Relaxed crystal structures

Ag5In2Cl12 (C2/m), relaxed in r2SCAN:
{"group": "C2/m", "cell": {"a": 13.841, "b": 7.386, "c": 9.441, "beta": 104.81}, "sites": [["Ag", "2a", 0, 0, 0], ["Ag", "4i", 0.2775, 0, 0.801], ["Ag", "4i", 0.2946, 0, 0.1237], ["In", "4h", 0, 0.2499, 0.5], ["Cl", "4i", 0.0416, 0, 0.3375], ["Cl", "4i", 0.4608, 0, 0.6675], ["Cl", "8j", 0.1305, 0.2427, 0.028], ["Cl", "8j", 0.1777, 0.2602, 0.6431]]}

Ag5In2Cl12 (C2/m), relaxed in HSEsol:
{"group": "C2/m", "cell": {"a": 13.665, "b": 7.304, "c": 9.427, "beta": 105.15}, "sites": [["Ag", "2a", 0, 0, 0], ["Ag", "4i", 0.2864, 0, 0.7934], ["Ag", "4i", 0.2966, 0, 0.1226], ["In", "4h", 0, 0.2487, 0.5], ["Cl", "4i", 0.0438, 0, 0.3406], ["Cl", "4i", 0.4591, 0, 0.6647], ["Cl", "8j", 0.1306, 0.2399, 0.0277], ["Cl", "8j", 0.177, 0.2613, 0.6467]]}

BiInS2 (R-3m), relaxed in r2SCAN:
{"group": "R-3m", "cell": {"a": 4.115, "c": 21.484}, "sites": [["In", "3a", 0, 0, 0], ["Bi", "3b", 0, 0, 0.5], ["S", "6c", 0, 0, 0.2408]]}

InSiS3 (R-3), relaxed in r2SCAN:
{"group": "R-3", "cell": {"a": 6.235, "c": 20.319}, "sites": [["In", "6c", 0, 0, 0.3336], ["Si", "6c", 0, 0, 0.0556], ["S", "18f", 0.332, 0.0007, 0.0825]]}

Ag5In2Cl12 (P-1), relaxed in r2SCAN:
{"group": "P-1", "cell": {"a": 6.639, "b": 6.777, "c": 12.222, "alpha": 89.18, "beta": 89.05, "gamma": 119.12}, "sites": [["Ag", "1a", 0, 0, 0], ["Ag", "2i", 0.6648, 0.3193, 0.0518], ["Ag", "2i", 0.3397, 0.6783, 0.5339], ["In", "2i", 0.3035, 0.6393, 0.2489], ["Cl", "2i", 0.3057, 0.3396, 0.128], ["Cl", "2i", 0.6258, 0.936, 0.1261], ["Cl", "2i", 0.0225, 0.6767, 0.1226], ["Cl", "2i", 0.6068, 0.6413, 0.3797], ["Cl", "2i", 0.2994, 0.9243, 0.3784], ["Cl", "2i", -0.012, 0.3224, 0.3602]]}
